Relaxed surfaces of TiRh11 (P-3m1)

Miller indices refer to the conventional cell with roughly a = 5.4 Å, c = 6.6 Å. A slab's termination, or an adsorbate's site, needn't be the most stable one. Unless it was free, the lattice is the bulk crystal's, which may come from another functional.

A (0001) slab (22 Rh and 2 Ti atoms), relaxed in RPBE:
24
Lattice="5.4586 0 0 -2.7293 4.7272 0 0 0 25.8371" pbc="T T F"
Rh 0 1.558 7.422
Rh 2.729 1.576 7.416
Rh -1.38 3.948 7.422
Rh 1.38 3.948 7.422
Ti 0 0 9.509
Rh 2.729 0.004 9.592
Rh 1.368 2.361 9.592
Rh 4.09 2.361 9.592
Rh 1.361 0.786 11.793
Rh 4.098 0.786 11.793
Rh 0 3.151 11.758
Rh 2.729 3.156 11.793
Rh 0 1.571 14.044
Rh -1.368 3.942 14.044
Rh 1.368 3.942 14.044
Rh 2.729 1.576 14.079
Rh -1.361 2.366 16.245
Rh 1.361 2.366 16.245
Rh 0 4.723 16.245
Ti 0 0 16.328
Rh 1.349 0.779 18.415
Rh 4.109 0.779 18.415
Rh 0 3.151 18.421
Rh 2.729 3.169 18.415

A (0001) slab with N added as an adsorbate (1 N, 22 Rh and 2 Ti atoms), relaxed in RPBE with the first 16 atoms held:
25
Lattice="5.4586 0 0 -2.7293 4.7272 0 0 0 25.8371" pbc="T T F"
Rh 0 1.558 6.172
Rh 2.729 1.576 6.166
Rh -1.38 3.948 6.172
Rh 1.38 3.948 6.172
Ti 0 0 8.259
Rh 2.729 0.004 8.342
Rh 1.368 2.361 8.342
Rh 4.09 2.361 8.342
Rh 1.361 0.786 10.543
Rh 4.098 0.786 10.543
Rh 0 3.151 10.508
Rh 2.729 3.156 10.543
Rh 0 1.571 12.794
Rh 2.729 1.576 12.829
Rh -1.368 3.942 12.794
Rh 1.368 3.942 12.794
Ti 0 0 15.029
Rh -1.362 2.365 15.003
Rh 1.362 2.365 15.003
Rh 0 4.724 15.003
Rh 1.379 0.796 17.246
Rh 4.079 0.796 17.246
Rh 2.729 3.135 17.246
Rh 0 3.151 17.157
N 0 0 18.312

A (0001) slab with N added as an adsorbate (1 N, 22 Rh and 2 Ti atoms), relaxed in RPBE with the first 16 atoms held:
25
Lattice="5.4586 0 0 -2.7293 4.7272 0 0 0 25.8371" pbc="T T F"
Rh 0 1.558 6.172
Rh 2.729 1.576 6.166
Rh -1.38 3.948 6.172
Rh 1.38 3.948 6.172
Ti 0 0 8.259
Rh 2.729 0.004 8.342
Rh 1.368 2.361 8.342
Rh 4.09 2.361 8.342
Rh 1.361 0.786 10.543
Rh 4.098 0.786 10.543
Rh 0 3.151 10.508
Rh 2.729 3.156 10.543
Rh 0 1.571 12.794
Rh 2.729 1.576 12.829
Rh -1.368 3.942 12.794
Rh 1.368 3.942 12.794
Rh 2.729 0.004 14.964
Rh 1.365 2.351 15.011
Rh 4.094 2.351 15.011
Ti 2.729 4.711 15.09
Rh 0 3.16 17.236
Rh 2.729 3.228 17.151
Rh 1.326 0.888 17.285
Rh 4.133 0.888 17.285
N 2.729 0.011 18.279

A (0001) slab with O added as an adsorbate (1 O, 22 Rh and 2 Ti atoms), relaxed in RPBE with the first 16 atoms held:
25
Lattice="5.4586 0 0 -2.7293 4.7272 0 0 0 25.8371" pbc="T T F"
Rh 0 1.558 6.172
Rh 2.729 1.576 6.166
Rh -1.38 3.948 6.172
Rh 1.38 3.948 6.172
Ti 0 0 8.259
Rh 2.729 0.004 8.342
Rh 1.368 2.361 8.342
Rh 4.09 2.361 8.342
Rh 1.361 0.786 10.543
Rh 4.098 0.786 10.543
Rh 0 3.151 10.508
Rh 2.729 3.156 10.543
Rh 0 1.571 12.794
Rh 2.729 1.576 12.829
Rh -1.368 3.942 12.794
Rh 1.368 3.942 12.794
Ti 0 0 15.028
Rh -1.362 2.365 15.007
Rh 1.362 2.365 15.007
Rh 0 4.725 15.007
Rh 1.378 0.795 17.226
Rh 4.081 0.795 17.226
Rh 2.729 3.137 17.226
Rh 0 3.152 17.151
O 0 0 18.455

A (0001) slab with O added as an adsorbate (1 O, 22 Rh and 2 Ti atoms), relaxed in RPBE with the first 16 atoms held:
25
Lattice="5.4586 0 0 -2.7293 4.7272 0 0 0 25.8371" pbc="T T F"
Rh 0 1.558 6.172
Rh 2.729 1.576 6.166
Rh -1.38 3.948 6.172
Rh 1.38 3.948 6.172
Ti 0 0 8.259
Rh 2.729 0.004 8.342
Rh 1.368 2.361 8.342
Rh 4.09 2.361 8.342
Rh 1.361 0.786 10.543
Rh 4.098 0.786 10.543
Rh 0 3.151 10.508
Rh 2.729 3.156 10.543
Rh 0 1.571 12.794
Rh 2.729 1.576 12.829
Rh -1.368 3.942 12.794
Rh 1.368 3.942 12.794
Rh 1.369 2.373 15.002
Rh 4.087 2.359 14.965
Rh 0.011 4.726 15.002
Ti 0.01 0.006 15.077
Rh 1.305 0.754 17.138
Rh 0.009 3.157 17.227
Rh 4.039 0.681 17.263
Rh 2.61 3.157 17.263
O 4.074 2.352 18.385

A (0001) slab with O added as an adsorbate (1 O, 22 Rh and 2 Ti atoms), relaxed in RPBE with the first 16 atoms held:
25
Lattice="5.4586 0 0 -2.7293 4.7272 0 0 0 25.8371" pbc="T T F"
Rh 0 1.558 6.172
Rh 2.729 1.576 6.166
Rh -1.38 3.948 6.172
Rh 1.38 3.948 6.172
Ti 0 0 8.259
Rh 2.729 0.004 8.342
Rh 1.368 2.361 8.342
Rh 4.09 2.361 8.342
Rh 1.361 0.786 10.543
Rh 4.098 0.786 10.543
Rh 0 3.151 10.508
Rh 2.729 3.156 10.543
Rh 0 1.571 12.794
Rh 2.729 1.576 12.829
Rh -1.368 3.942 12.794
Rh 1.368 3.942 12.794
Rh 2.739 0 14.989
Rh -1.36 2.355 14.989
Rh 1.36 2.366 15.027
Ti 5.446 0.008 15.079
Rh 1.38 0.793 17.242
Rh 4.132 0.766 17.16
Rh 2.733 3.135 17.242
Rh 0.031 3.133 17.258
O -1.349 3.931 18.503
